Relaxed point defects in AuCuInAlSe4 (I-4)

Each is one defect in a periodic cell, named by the atoms that it adds and removes. Nearby atoms may have rearranged, and its site needn't be the most stable one. Unless it was free, the lattice is the bulk crystal's, which may come from another functional.

Cu in place of one Se atom (Al6Au6Cu7In6Se23, charge +1), loosely relaxed in r2SCAN:
48
Lattice="2.9238 -8.7713 -5.7026 2.9238 8.7713 -5.7026 8.7713 -2.9238 5.7026" pbc="T T T"
Cu 6.08 -2.781 -8.4
Se 10.512 -1.418 -7.166
Se 7.275 -4.383 -7.054
Se 4.638 4.624 -7.083
Au 6.977 1.67 -7.027
Se 4.619 -1.546 -6.944
Cu 4.616 2.552 -6.088
Au 8.92 -2.843 -5.766
Al 6.022 -5.868 -5.631
Al 5.957 -0.053 -5.631
Au 2.949 -3.332 -5.516
Se 10.226 1.372 -4.455
Se 7.475 4.439 -4.447
Se 7.466 -7.172 -4.252
Se 13.29 -1.299 -4.303
Se 10.305 -4.498 -4.227
Se 7.453 -1.288 -4.24
Se 4.531 1.244 -4.174
Se 4.573 7.229 -4.17
Se 4.621 -4.586 -4.117
Cu 2.74 -5.526 -2.992
Cu 8.941 0.104 -2.903
Cu 8.749 -5.719 -2.801
In 11.941 -3.01 -2.842
Cu 2.874 -0.011 -2.825
In 6.018 3.029 -2.829
In 5.883 -8.563 -2.659
In 6.036 -2.851 -2.685
Se 10.061 -1.649 -1.575
Se 10.078 -7.303 -1.437
Se 4.308 -1.353 -1.389
Se 1.747 1.541 -1.394
Se 7.647 1.54 -1.416
Se 10.134 4.469 -1.393
Se 7.429 -4.469 -1.235
Au 6.112 -0.003 -0.108
Al 8.838 -8.768 0.04
Al 8.815 -3.003 0.023
Au 0.238 -0.076 -0.046
Au 10.76 0.087 -0.036
Al 3.127 -2.806 0.124
Al 8.845 3.025 0.053
Se 10.323 -4.275 1.409
Se 7.425 -1.639 1.45
Se 10.314 1.85 1.594
In 8.675 -5.815 2.748
Cu 5.853 -2.97 2.772
In 8.841 0.03 2.889

Cu in place of one Al atom (Al5Au6Cu7In6Se24, charge -2), loosely relaxed in r2SCAN:
48
Lattice="2.9238 -8.7713 -5.7026 2.9238 8.7713 -5.7026 8.7713 -2.9238 5.7026" pbc="T T T"
Cu 5.832 -2.926 -8.557
In 8.73 0.052 -8.5
Se 7.149 -4.367 -7.074
Se 10.396 -1.489 -7.13
Se 4.656 -1.431 -7.105
Se 7.036 1.386 -7.13
Se 4.59 4.368 -7.117
Al 5.849 -5.803 -5.655
Au 14.519 -2.904 -5.718
Au 8.655 -2.745 -5.612
Al 11.63 -0.063 -5.635
Cu 5.831 0.001 -5.616
Au 3.057 2.921 -5.583
Al 5.851 5.814 -5.646
Se 7.311 -7.15 -4.3
Se 4.384 -4.469 -4.331
Se 10.228 -4.538 -4.324
Se 10.198 1.32 -4.312
Se 7.308 4.489 -4.282
Se 4.394 7.138 -4.282
Se 13.112 -1.289 -4.218
Se 7.284 -1.227 -4.178
Se 4.379 1.246 -4.212
Cu 8.795 -5.853 -2.899
Cu 3.03 -5.833 -2.9
In 5.924 -2.928 -2.854
In 11.712 2.876 -2.853
In 11.722 -3.031 -2.762
Cu 8.877 -0.074 -2.837
Cu 2.909 0.026 -2.802
In 5.772 2.88 -2.837
Se 9.97 -7.406 -1.42
Se 7.59 -4.37 -1.39
Se 4.198 -1.533 -1.397
Se 7.547 1.471 -1.437
Se 10.058 4.339 -1.416
Se 10.136 -1.482 -1.338
Se 1.627 1.47 -1.344
Au 5.742 -5.802 -0.457
Au 11.618 -5.767 -0.471
Au 5.827 0.042 -0.201
Al 8.764 2.909 0.038
Al 8.836 -2.917 0.076
Se 10.275 -4.254 1.449
Se 7.314 -1.628 1.414
Se 10.217 1.614 1.443
Cu 5.842 -2.95 2.817
In 8.777 -0.028 2.89

Cu in place of one Al atom (Al5Au6Cu7In6Se24, charge -1, atomic moments summing to 0.8 μB), relaxed in r2SCAN:
48
Lattice="2.9238 -8.7713 -5.7026 2.9238 8.7713 -5.7026 8.7713 -2.9238 5.7026" pbc="T T T"
Cu 5.842 -2.931 -8.543
In 8.732 0.053 -8.516
Se 7.154 -4.379 -7.077
Se 10.384 -1.479 -7.125
Se 4.642 -1.43 -7.117
Se 7.05 1.4 -7.128
Se 4.583 4.364 -7.112
Al 5.848 -5.819 -5.657
Au 14.529 -2.891 -5.71
Au 8.66 -2.768 -5.628
Al 11.637 -0.05 -5.649
Cu 5.846 -0.01 -5.613
Au 3.062 2.921 -5.586
Al 5.845 5.811 -5.636
Se 7.317 -7.149 -4.296
Se 4.377 -4.475 -4.343
Se 10.228 -4.536 -4.321
Se 10.194 1.319 -4.319
Se 7.31 4.484 -4.285
Se 4.386 7.142 -4.279
Se 13.122 -1.275 -4.226
Se 7.293 -1.221 -4.167
Se 4.38 1.216 -4.201
Cu 8.806 -5.854 -2.896
Cu 3.026 -5.824 -2.889
In 11.696 2.879 -2.854
Cu 8.753 5.82 -2.88
In 11.725 -3.007 -2.79
In 5.884 -2.932 -2.848
Cu 8.878 -0.059 -2.828
Cu 2.902 -0.003 -2.806
In 5.807 2.876 -2.833
Se 9.985 -7.395 -1.426
Se 7.579 -4.358 -1.419
Se 4.191 -1.53 -1.386
Se 1.632 1.459 -1.361
Se 7.548 1.461 -1.418
Se 10.062 4.356 -1.414
Se 10.138 -1.478 -1.336
Au 5.772 -5.805 -0.447
Au 11.611 -5.746 -0.445
Au 5.821 0.039 -0.182
Al 8.779 2.918 0.031
Al 8.814 -2.917 0.069
Se 10.258 -4.261 1.436
Se 7.297 -1.63 1.413
Se 10.231 1.609 1.45
In 8.767 -0.04 2.885

Cu in place of one In atom (Al6Au6Cu7In5Se24, charge -2), loosely relaxed in r2SCAN:
48
Lattice="2.9238 -8.7713 -5.7026 2.9238 8.7713 -5.7026 8.7713 -2.9238 5.7026" pbc="T T T"
Cu 5.908 -3.04 -8.597
In 8.768 0.008 -8.475
Cu 5.893 2.966 -8.432
Se 4.645 -1.474 -7.156
Se 10.33 -1.483 -6.977
Se 7.216 1.506 -7.005
Se 4.519 4.386 -7.005
Au 7.725 -2.932 -5.757
Au 14.447 -2.848 -5.77
Al 5.881 -5.851 -5.663
Al 11.692 -0.015 -5.681
Al 5.831 0.069 -5.684
Au 2.954 1.979 -5.71
Al 5.829 5.878 -5.642
Se 7.312 -7.267 -4.35
Se 10.234 -4.543 -4.404
Se 10.28 1.454 -4.435
Se 4.366 -4.55 -4.286
Se 4.352 7.203 -4.27
Se 13.145 -1.243 -4.19
Se 7.275 -1.162 -4.15
Se 4.622 1.325 -4.078
Se 7.082 4.577 -4.092
Cu 8.904 -6.027 -3.056
In 11.706 -3.029 -2.889
Cu 8.881 0.265 -2.932
In 5.793 -2.933 -2.797
Cu 3 0.049 -2.833
Cu 5.943 2.897 -2.825
In 11.752 2.889 -2.826
Cu 8.643 5.84 -2.757
Se 7.67 -4.401 -1.595
Se 9.943 -1.502 -1.588
Se 4.229 4.081 -1.608
Se 7.484 1.604 -1.539
Se 10.107 -7.377 -1.433
Se 1.63 1.439 -1.366
Se 10.047 4.329 -1.424
Se 4.241 -1.423 -1.337
Au 11.642 -5.729 -0.155
Au 6.374 -0.188 -0.227
Au 5.822 -4.819 -0.043
Al 8.793 -2.943 0
Al 8.783 2.84 0.022
Se 10.308 1.529 1.319
Se 10.271 -4.186 1.447
Se 7.343 -1.75 1.516
In 8.86 -0.011 2.816

Cu in place of one In atom (Al6Au6Cu7In5Se24, charge -1, atomic moments summing to 0.8 μB), relaxed in r2SCAN:
48
Lattice="2.9238 -8.7713 -5.7026 2.9238 8.7713 -5.7026 8.7713 -2.9238 5.7026" pbc="T T T"
Cu 5.908 -3.044 -8.587
In 8.789 0.007 -8.466
Cu 5.891 2.959 -8.432
Se 4.648 -1.474 -7.143
Se 10.355 -1.501 -7
Se 7.232 1.516 -7.01
Se 4.501 4.353 -7.007
Au 7.784 -2.926 -5.75
Al 5.852 -5.863 -5.668
Au 14.52 -2.913 -5.672
Al 11.702 -0.022 -5.692
Al 5.852 0.072 -5.692
Au 2.94 2.02 -5.695
Al 5.825 5.816 -5.641
Se 7.313 -7.251 -4.351
Se 10.226 -4.516 -4.392
Se 10.281 1.44 -4.43
Se 4.356 -4.55 -4.293
Se 13.166 -1.247 -4.204
Se 7.294 -1.149 -4.152
Se 4.38 7.165 -4.25
Se 4.614 1.316 -4.081
Se 7.111 4.552 -4.053
Cu 8.894 -5.999 -3.04
In 11.726 -3.014 -2.892
Cu 8.886 0.281 -2.892
In 5.813 -2.935 -2.841
Cu 2.975 0.051 -2.844
Cu 5.936 2.87 -2.816
Cu 8.721 5.856 -2.8
Se 7.634 -4.402 -1.582
Se 9.951 -1.494 -1.588
Se 4.235 4.085 -1.585
Se 7.491 1.602 -1.495
Se 10.1 -7.362 -1.438
Se 4.202 -1.471 -1.368
Se 1.605 1.436 -1.379
Se 10.081 4.36 -1.427
Au 6.154 -0.121 -0.28
Au 11.648 -5.741 -0.14
Au 5.813 -4.923 -0.014
Al 8.776 -2.934 -0.017
Al 8.797 2.903 0.034
Se 10.313 1.542 1.309
Se 10.252 -4.181 1.431
Se 7.321 -1.673 1.435
In 8.849 0.008 2.808
In 8.834 -5.887 2.868

Al in place of one Se atom (Al7Au6Cu6In6Se23, charge +1), loosely relaxed in r2SCAN:
48
Lattice="2.9238 -8.7713 -5.7026 2.9238 8.7713 -5.7026 8.7713 -2.9238 5.7026" pbc="T T T"
Cu 5.775 -2.839 -8.533
Se 10.436 -1.413 -7.225
Se 7.081 -4.313 -7.08
Se 4.48 4.369 -7.069
Se 4.518 -1.429 -7.016
Al 7.096 1.865 -6.982
Au 8.912 -2.902 -5.834
Au 3.079 8.209 -5.804
Al 5.931 -5.885 -5.68
Au 3.037 -3.184 -5.711
Al 5.655 0.19 -5.591
Al 5.762 5.882 -5.647
Se 7.523 -7.218 -4.523
Se 7.272 -1.227 -4.412
Se 10.199 1.241 -4.384
Se 10.251 -4.521 -4.293
Se 13.235 -1.359 -4.304
Se 7.198 4.449 -4.307
Se 4.546 -4.583 -4.159
Se 4.537 7.175 -4.064
Se 4.185 1.279 -4.047
Cu 8.766 -5.908 -2.959
Cu 2.768 -5.599 -3.013
Cu 8.737 -0.025 -2.939
In 11.638 2.893 -2.912
Cu 8.696 5.803 -2.946
In 5.945 -8.346 -2.755
In 11.72 -2.924 -2.826
In 5.92 -2.752 -2.801
Cu 2.647 0.003 -2.72
In 5.739 2.882 -2.704
Se 7.563 -4.361 -1.511
Se 10.019 -1.472 -1.459
Se 9.988 4.34 -1.475
Se 10.046 -7.312 -1.427
Se 4.089 -1.495 -1.433
Se 7.531 1.46 -1.439
Se 1.502 1.482 -1.241
Au 6.073 -0.354 -0.347
Al 8.824 -8.847 -0.021
Au 5.922 -5.633 0.011
Al 8.83 -2.955 0.025
Au 11.703 -0.17 -0.038
Al 8.771 2.903 0.051
Se 10.267 -4.307 1.397
Se 7.37 -1.688 1.439
Se 10.265 1.633 1.428
In 8.805 0.014 2.877

Al in place of one Se atom (Al7Au6Cu6In6Se23, charge +3), relaxed in r2SCAN:
48
Lattice="2.9238 -8.7713 -5.7026 2.9238 8.7713 -5.7026 8.7713 -2.9238 5.7026" pbc="T T T"
Au 5.865 -0.008 -11.38
Cu 5.816 -2.813 -8.503
Se 10.429 -1.441 -7.213
Se 7.106 -4.324 -7.086
Se 4.522 -1.444 -7.025
Al 7.126 1.95 -6.99
Se 4.489 4.332 -7.04
Au 8.824 -2.828 -5.843
Al 5.914 -5.875 -5.706
Al 5.8 5.878 -5.688
Au 2.912 -3.05 -5.611
Al 5.698 0.034 -5.544
Se 7.418 -7.177 -4.361
Se 10.202 -4.484 -4.303
Se 7.295 -1.26 -4.31
Se 13.159 -1.305 -4.254
Se 10.169 1.251 -4.347
Se 7.205 4.5 -4.266
Se 4.479 -4.585 -4.219
Se 4.226 1.327 -4.182
Se 4.404 7.175 -4.221
Cu 2.783 -5.602 -2.981
Cu 8.803 -5.863 -2.929
Cu 8.748 -0.007 -2.861
In 11.634 2.887 -2.864
Cu 8.755 5.738 -2.857
In 5.84 -8.61 -2.832
In 11.664 -2.937 -2.794
In 5.876 -2.848 -2.802
Cu 2.822 -0.032 -2.761
In 5.752 2.881 -2.733
Se 7.529 -4.406 -1.465
Se 10.059 -7.308 -1.419
Se 10.011 -1.471 -1.403
Se 4.199 -1.449 -1.37
Se 1.611 1.476 -1.374
Se 7.528 1.491 -1.415
Se 10.077 4.377 -1.373
Au 5.99 -0.027 -0.103
Al 8.787 -8.802 -0.033
Al 8.779 -2.94 0.046
Au 5.892 -5.644 0.082
Au 11.503 0.019 0.067
Al 8.764 2.954 0.065
Se 10.23 -4.265 1.441
Se 7.287 -1.675 1.444
Se 10.214 1.69 1.502
In 8.759 -0.011 2.854

Al in place of one Cu atom (Al7Au6Cu5In6Se24, charge +2), loosely relaxed in r2SCAN:
48
Lattice="2.9238 -8.7713 -5.7026 2.9238 8.7713 -5.7026 8.7713 -2.9238 5.7026" pbc="T T T"
Cu 5.881 -3.001 -8.537
Al 5.853 2.91 -8.518
Se 4.615 -1.493 -7.111
Se 10.491 -1.458 -7.084
Se 7.16 1.457 -7.088
Se 4.545 4.36 -7.09
Se 7.096 -4.433 -7.042
Au 8.726 -2.844 -5.911
Al 5.836 -5.909 -5.628
Al 5.781 -0.004 -5.629
Al 5.903 5.827 -5.629
Se 4.328 -4.536 -4.262
Se 10.235 -4.523 -4.348
Se 7.288 -1.3 -4.297
Se 13.19 -1.322 -4.253
Se 4.365 1.333 -4.263
Se 10.196 1.34 -4.344
Se 7.326 -7.152 -4.246
Se 7.291 4.533 -4.183
Se 4.397 7.087 -4.238
In 5.926 -8.841 -2.868
Cu 8.869 -5.86 -2.914
Cu 8.768 0.016 -2.938
In 11.661 -3.028 -2.773
In 5.872 -2.89 -2.762
Cu 2.97 0.022 -2.822
In 5.834 2.881 -2.742
Se 7.564 -4.395 -1.471
Se 10.007 -1.495 -1.481
Se 10.087 -7.351 -1.441
Se 4.191 -1.48 -1.378
Se 7.551 1.444 -1.413
Se 1.659 1.453 -1.392
Se 10.055 4.361 -1.387
Au 11.414 -5.562 -0.26
Au 0.138 -0.155 -0.155
Au 5.822 -5.569 -0.08
Au 5.834 0.061 -0.131
Al 8.789 -8.71 0.039
Al 8.753 -2.908 0.028
Au 11.553 -0.128 -0.044
Al 8.793 2.896 0.055
Se 7.282 -1.611 1.396
Se 10.27 1.604 1.436
Se 10.222 -4.156 1.481
In 8.711 -5.823 2.806
In 8.8 -0.051 2.834
Cu 5.902 -2.926 2.85

Al in place of one Au atom (Al7Au5Cu6In6Se24, charge +2), loosely relaxed in r2SCAN:
48
Lattice="2.9238 -8.7713 -5.7026 2.9238 8.7713 -5.7026 8.7713 -2.9238 5.7026" pbc="T T T"
Al 5.851 -0.014 -11.366
Cu 5.814 -2.901 -8.607
In 8.785 0.076 -8.459
Se 7.024 -4.469 -7.152
Se 4.61 -1.481 -7.086
Se 10.391 -1.492 -7.109
Se 4.629 4.35 -7.124
Se 7.093 1.448 -7.037
Au 8.542 -2.85 -5.91
Au 2.989 2.876 -5.826
Al 11.689 -0.015 -5.715
Al 5.808 -5.857 -5.598
Al 5.817 -0.016 -5.591
Se 10.189 -4.512 -4.354
Se 7.318 -7.171 -4.292
Se 4.346 -4.529 -4.276
Se 13.216 -1.442 -4.345
Se 10.266 1.311 -4.316
Se 4.317 7.249 -4.34
Se 7.304 -1.302 -4.227
Se 4.341 1.285 -4.213
Se 7.274 4.607 -4.192
Cu 2.976 -5.928 -2.893
Cu 8.791 -5.842 -2.914
Cu 8.85 -0.014 -2.907
In 11.646 -3.057 -2.765
In 5.848 -2.953 -2.801
Cu 2.901 -0.019 -2.775
In 5.841 2.895 -2.806
Se 7.631 1.529 -1.465
Se 10.037 -7.325 -1.427
Se 7.534 -4.4 -1.417
Se 4.234 -1.454 -1.368
Se 10.076 -1.482 -1.423
Se 1.485 1.371 -1.307
Se 10.221 4.45 -1.313
Au 5.921 0.137 -0.217
Au 11.639 -5.802 -0.123
Au 5.744 -5.692 -0.149
Al 2.949 -2.925 0.004
Al 8.782 -2.924 0.023
Al 8.798 2.931 0.105
Se 10.265 -4.193 1.434
Se 7.278 -1.622 1.368
Se 10.267 1.573 1.419
In 8.881 -5.911 2.8
In 8.692 0.009 2.798
Cu 5.926 -2.896 2.878

Au in place of one Se atom (Al6Au7Cu6In6Se23, charge +1), loosely relaxed in r2SCAN:
48
Lattice="2.9238 -8.7713 -5.7026 2.9238 8.7713 -5.7026 8.7713 -2.9238 5.7026" pbc="T T T"
Cu 5.832 -2.84 -8.485
In 8.689 0.1 -8.442
Se 7.09 -4.388 -7.078
Se 10.398 -1.427 -7.131
Se 4.534 -1.448 -7.026
Au 7.105 1.74 -6.979
Se 4.485 4.37 -7.021
Au 8.761 -2.895 -5.823
Al 11.695 -0.012 -5.677
Al 5.844 0.051 -5.683
Al 5.806 5.878 -5.664
Al 5.873 -5.879 -5.644
Au 2.904 -3.055 -5.649
Se 7.322 -7.215 -4.286
Se 10.206 -4.511 -4.276
Se 7.307 -1.26 -4.301
Se 13.16 -1.332 -4.29
Se 4.351 1.327 -4.291
Se 10.203 1.294 -4.299
Se 4.437 -4.585 -4.198
Se 7.222 4.555 -4.229
Se 4.389 7.17 -4.206
Cu 2.708 -5.631 -2.971
Cu 8.776 -5.892 -2.922
Cu 2.889 0.023 -2.862
Cu 8.756 0.01 -2.865
In 11.695 -2.937 -2.805
In 5.855 -2.849 -2.824
In 5.782 2.889 -2.771
In 11.668 2.922 -2.834
Cu 8.746 5.844 -2.842
Se 7.544 -4.353 -1.483
Se 10.032 -7.316 -1.406
Se 4.155 -1.46 -1.411
Se 10.021 -1.474 -1.423
Se 1.646 1.492 -1.405
Se 7.513 1.489 -1.4
Se 10.03 4.388 -1.398
Au 5.904 -0.056 -0.171
Au 0.087 -0.082 -0.118
Al 8.772 -2.918 0.041
Au 11.469 -0.007 0.081
Al 8.752 2.954 0.062
Au 6.047 -5.493 0.198
Se 10.23 -4.237 1.429
Se 7.297 -1.634 1.434
Se 10.207 1.7 1.507
In 8.755 0.002 2.874

Au in place of one In atom (Al6Au7Cu6In5Se24, charge -2), loosely relaxed in r2SCAN:
48
Lattice="2.9238 -8.7713 -5.7026 2.9238 8.7713 -5.7026 8.7713 -2.9238 5.7026" pbc="T T T"
Cu 5.963 2.824 -8.521
Cu 6.157 -3.015 -8.374
In 8.761 -0.044 -8.414
Se 4.665 4.448 -7.175
Se 4.703 -1.492 -7.145
Se 10.382 -1.531 -7.013
Se 7.23 1.494 -6.971
Au 7.599 -2.939 -5.76
Au 14.47 -2.896 -5.771
Al 5.896 -5.829 -5.703
Al 11.688 -0.045 -5.688
Al 5.787 0.109 -5.647
Al 5.888 5.884 -5.615
Se 4.188 1.358 -4.465
Se 10.21 -4.507 -4.399
Se 10.22 1.369 -4.448
Se 4.363 -4.574 -4.319
Se 4.376 7.193 -4.273
Se 7.266 -7.203 -4.239
Se 13.135 -1.29 -4.21
Se 7.24 -1.157 -4.146
Se 7.05 4.499 -4.108
Cu 8.947 -6.003 -3.003
In 11.73 -3.07 -2.856
Cu 2.945 0.035 -2.901
Cu 9.059 -0.005 -2.896
Au 6.002 1.837 -2.896
In 11.654 2.846 -2.862
Cu 8.655 5.835 -2.904
In 5.783 -2.957 -2.827
Se 7.713 -4.335 -1.604
Se 4.398 3.97 -1.576
Se 10.032 4.35 -1.453
Se 10.117 -7.386 -1.406
Se 10.205 -1.512 -1.396
Se 4.187 -1.428 -1.417
Se 1.644 1.416 -1.361
Se 7.764 1.285 -1.291
Au 11.629 -5.652 -0.205
Au 11.558 0.399 -0.175
Au 5.855 -4.673 -0.051
Au 5.833 0.088 -0.089
Al 8.83 -2.899 0.012
Al 8.809 2.919 0.058
Se 10.209 -4.243 1.448
Se 7.338 -1.667 1.428
Se 10.273 1.722 1.564
In 8.837 -0.064 2.845

Au in place of one In atom (Al6Au7Cu6In5Se24, charge -1, atomic moments summing to 0.8 μB), relaxed in r2SCAN:
48
Lattice="2.9238 -8.7713 -5.7026 2.9238 8.7713 -5.7026 8.7713 -2.9238 5.7026" pbc="T T T"
Cu 5.954 2.849 -8.515
Cu 6.091 -3.003 -8.397
In 8.798 -0.022 -8.445
Se 4.656 -1.496 -7.131
Se 4.626 4.408 -7.145
Se 10.367 -1.542 -7.015
Se 7.242 1.496 -7.001
Al 5.866 -5.845 -5.691
Au 7.659 -2.901 -5.746
Au 14.531 -2.932 -5.672
Al 11.685 -0.055 -5.695
Al 5.815 0.09 -5.698
Al 5.86 5.818 -5.609
Se 10.204 -4.497 -4.379
Se 4.239 1.302 -4.414
Se 10.234 1.374 -4.44
Se 7.296 -7.243 -4.324
Se 4.347 -4.562 -4.323
Se 13.143 -1.287 -4.214
Se 4.395 7.159 -4.25
Se 7.254 -1.113 -4.139
Se 7.075 4.476 -4.046
Cu 8.902 -6.005 -3.027
In 11.721 -3.039 -2.857
In 5.802 -2.943 -2.88
Cu 2.926 0.031 -2.865
Cu 9.045 0.056 -2.854
Au 6.033 2.115 -2.928
In 11.679 2.858 -2.871
Cu 8.727 5.823 -2.868
Se 7.655 -4.36 -1.601
Se 4.343 4.019 -1.553
Se 10.083 -7.376 -1.421
Se 4.17 -1.481 -1.412
Se 10.161 -1.505 -1.405
Se 1.612 1.418 -1.367
Se 10.073 4.361 -1.429
Se 7.767 1.399 -1.327
Au 5.93 0.019 -0.331
Au 11.597 -5.694 -0.172
Au 11.627 0.221 -0.07
Au 5.851 -4.767 0.003
Al 8.785 -2.909 -0.013
Al 8.837 2.965 0.106
Se 10.198 -4.211 1.437
Se 7.291 -1.638 1.385
Se 10.287 1.686 1.545
In 8.808 -0.052 2.846

In in place of one Se atom (Al6Au6Cu6In7Se23, charge +3), loosely relaxed in r2SCAN:
48
Lattice="2.9238 -8.7713 -5.7026 2.9238 8.7713 -5.7026 8.7713 -2.9238 5.7026" pbc="T T T"
Cu 5.786 -2.815 -8.502
Se 7.073 -4.35 -7.109
Se 10.423 -1.456 -7.15
In 7.067 1.956 -7.068
Se 4.468 4.376 -7.053
Se 4.472 -1.484 -7.012
Au 8.891 -3.04 -5.91
Al 5.913 -5.879 -5.686
Al 5.792 5.891 -5.693
Au 2.875 -3.146 -5.509
Al 5.613 -0.124 -5.442
Se 7.443 -7.176 -4.359
Se 10.23 -4.512 -4.26
Se 7.335 -1.306 -4.339
Se 13.145 -1.31 -4.276
Se 10.164 1.278 -4.332
Se 4.539 -4.572 -4.169
Se 4.25 1.363 -4.217
Se 7.189 4.54 -4.247
Se 4.368 7.168 -4.232
Cu 2.639 -5.441 -3.147
In 5.94 -8.737 -2.929
Cu 8.803 -5.875 -2.901
Cu 8.722 0.005 -2.886
In 11.614 2.93 -2.864
In 11.667 -2.914 -2.782
Cu 2.848 0.01 -2.781
Cu 8.743 5.778 -2.849
In 5.917 -2.811 -2.749
In 5.774 2.891 -2.723
Se 7.567 -4.381 -1.455
Se 10.055 -7.309 -1.405
Se 9.99 -1.464 -1.423
Se 4.188 -1.432 -1.375
Se 1.622 1.49 -1.366
Se 7.532 1.497 -1.411
Se 10.044 4.392 -1.37
Au 6.021 -0.071 -0.137
Al 8.773 -8.774 -0.007
Au 0.017 -0.013 -0.034
Au 11.481 0.021 -0.008
Al 8.8 -2.926 0.066
Al 8.772 2.945 0.076
Au 5.997 -5.498 0.187
Se 10.249 -4.249 1.455
Se 7.303 -1.668 1.46
Se 10.226 1.673 1.496
In 8.762 -0.001 2.87

In in place of one Se atom (Al6Au6Cu6In7Se23, charge +2, atomic moments summing to 0.7 μB), relaxed in r2SCAN:
48
Lattice="2.9238 -8.7713 -5.7026 2.9238 8.7713 -5.7026 8.7713 -2.9238 5.7026" pbc="T T T"
Cu 5.774 -2.796 -8.505
Se 10.425 -1.421 -7.195
Se 7.07 -4.318 -7.104
Se 4.467 4.386 -7.054
Se 4.471 -1.463 -6.983
In 7.049 1.84 -7
Au 8.919 -3.005 -5.924
Al 5.934 -5.867 -5.684
Al 11.702 -0.027 -5.72
Al 5.773 5.888 -5.667
Au 2.964 8.689 -5.706
Au 2.91 -3.18 -5.505
Al 5.591 0.013 -5.461
Se 7.498 -7.181 -4.449
Se 7.287 -1.276 -4.371
Se 10.234 -4.5 -4.268
Se 13.163 -1.311 -4.269
Se 10.17 1.265 -4.347
Se 4.559 -4.583 -4.151
Se 7.183 4.519 -4.25
Se 4.413 7.175 -4.188
Se 4.172 1.348 -4.115
Cu 2.669 -5.454 -3.118
In 5.92 -8.573 -2.899
Cu 8.798 -5.89 -2.918
Cu 8.716 -0.025 -2.916
In 11.6 2.912 -2.861
Cu 8.733 5.782 -2.862
In 11.686 -2.919 -2.78
In 5.918 -2.787 -2.757
Cu 2.765 -0.019 -2.732
In 5.755 2.891 -2.715
Se 7.569 -4.375 -1.471
Se 10.052 -7.306 -1.404
Se 4.159 -1.458 -1.377
Se 9.995 -1.465 -1.428
Se 7.548 1.497 -1.437
Se 10.041 4.394 -1.382
Se 1.585 1.512 -1.326
Au 6.059 -0.154 -0.214
Au 11.52 -0.005 -0.007
Al 8.808 -2.935 0.054
Al 8.766 2.951 0.062
Au 6.007 -5.495 0.186
Se 10.238 -4.278 1.448
Se 7.325 -1.678 1.457
Se 10.224 1.685 1.484
In 8.767 0.014 2.867

In in place of one Cu atom (Al6Au6Cu5In7Se24, charge +2), loosely relaxed in r2SCAN:
48
Lattice="2.9238 -8.7713 -5.7026 2.9238 8.7713 -5.7026 8.7713 -2.9238 5.7026" pbc="T T T"
Cu 5.889 -2.982 -8.536
In 5.847 2.915 -8.546
Se 7.128 -4.432 -7.083
Se 4.626 -1.475 -7.13
Se 10.468 -1.473 -7.096
Se 7.285 1.392 -6.967
Se 4.412 4.433 -6.967
Au 8.728 -2.868 -5.865
Al 5.878 -5.893 -5.661
Al 5.809 -0.031 -5.619
Al 5.891 5.854 -5.625
Se 4.428 -4.399 -4.399
Se 13.1 -1.465 -4.387
Se 10.202 -4.553 -4.344
Se 7.323 -1.303 -4.282
Se 4.388 1.318 -4.27
Se 10.216 1.321 -4.309
Se 7.325 -7.15 -4.246
Se 7.289 4.55 -4.197
Se 4.393 7.107 -4.239
In 5.929 -8.846 -2.869
Cu 8.853 -5.885 -2.891
Cu 8.776 0.018 -2.909
In 11.621 -3.053 -2.782
In 5.909 -2.879 -2.761
Cu 2.977 0.029 -2.835
In 5.86 2.875 -2.766
Se 7.578 -4.389 -1.464
Se 10.008 -1.497 -1.472
Se 10.082 -7.35 -1.42
Se 4.188 -1.487 -1.4
Se 7.539 1.432 -1.405
Se 1.673 1.472 -1.411
Se 10.007 4.361 -1.408
Au 11.4 -5.499 -0.303
Au 0.202 -0.243 -0.291
Au 5.792 0.068 -0.14
Al 8.759 -8.729 0.02
Au 5.932 -5.559 0.037
Al 8.75 -2.899 0.034
Au 11.456 -0.174 0.097
Al 8.773 2.89 0.054
Se 7.275 -1.595 1.386
Se 10.218 -4.145 1.481
Se 10.243 1.634 1.471
In 8.707 -5.793 2.816
Cu 5.889 -2.904 2.826
In 8.779 -0.048 2.843

In in place of one Cu atom (Al6Au6Cu5In7Se24, charge +1, atomic moments summing to 0.7 μB), relaxed in r2SCAN:
48
Lattice="2.9238 -8.7713 -5.7026 2.9238 8.7713 -5.7026 8.7713 -2.9238 5.7026" pbc="T T T"
Cu 5.874 -2.972 -8.533
In 8.829 -0.059 -8.533
Se 7.168 -4.431 -7.131
Se 4.61 -1.464 -7.129
Se 10.444 -1.491 -7.116
Se 7.317 1.336 -6.915
Se 4.354 4.499 -6.92
Au 8.733 -2.887 -5.811
Al 5.903 -5.858 -5.697
Al 11.66 0 -5.691
Al 5.847 -0.063 -5.616
Al 5.842 5.884 -5.617
Se 4.51 -4.322 -4.5
Se 13.046 -1.488 -4.407
Se 7.297 -7.158 -4.262
Se 10.185 -4.589 -4.328
Se 7.357 -1.3 -4.252
Se 4.408 1.29 -4.279
Se 10.251 1.325 -4.293
Se 7.293 4.564 -4.246
Se 4.374 7.15 -4.218
Cu 8.822 -5.915 -2.883
Cu 8.807 0.036 -2.891
In 2.959 -5.814 -2.846
In 11.622 -3.042 -2.81
In 5.922 -2.9 -2.787
Cu 2.976 0.025 -2.836
In 5.886 2.881 -2.813
In 11.629 2.993 -2.844
Se 7.579 -4.402 -1.452
Se 10.015 -1.505 -1.46
Se 10.059 -7.362 -1.407
Se 4.182 -1.507 -1.41
Se 7.535 1.433 -1.405
Se 1.678 1.47 -1.407
Se 9.983 4.386 -1.404
Au 11.413 -5.54 -0.271
Au 0.15 -0.181 -0.234
Au 5.778 0.05 -0.141
Au 5.937 -5.616 0.019
Al 8.752 -2.908 0.032
Al 8.77 2.894 0.048
Au 11.507 -0.172 0.063
Se 7.282 -1.594 1.384
Se 10.214 -4.149 1.482
Se 10.237 1.626 1.466
Cu 5.875 -2.899 2.807
In 8.777 -0.04 2.859
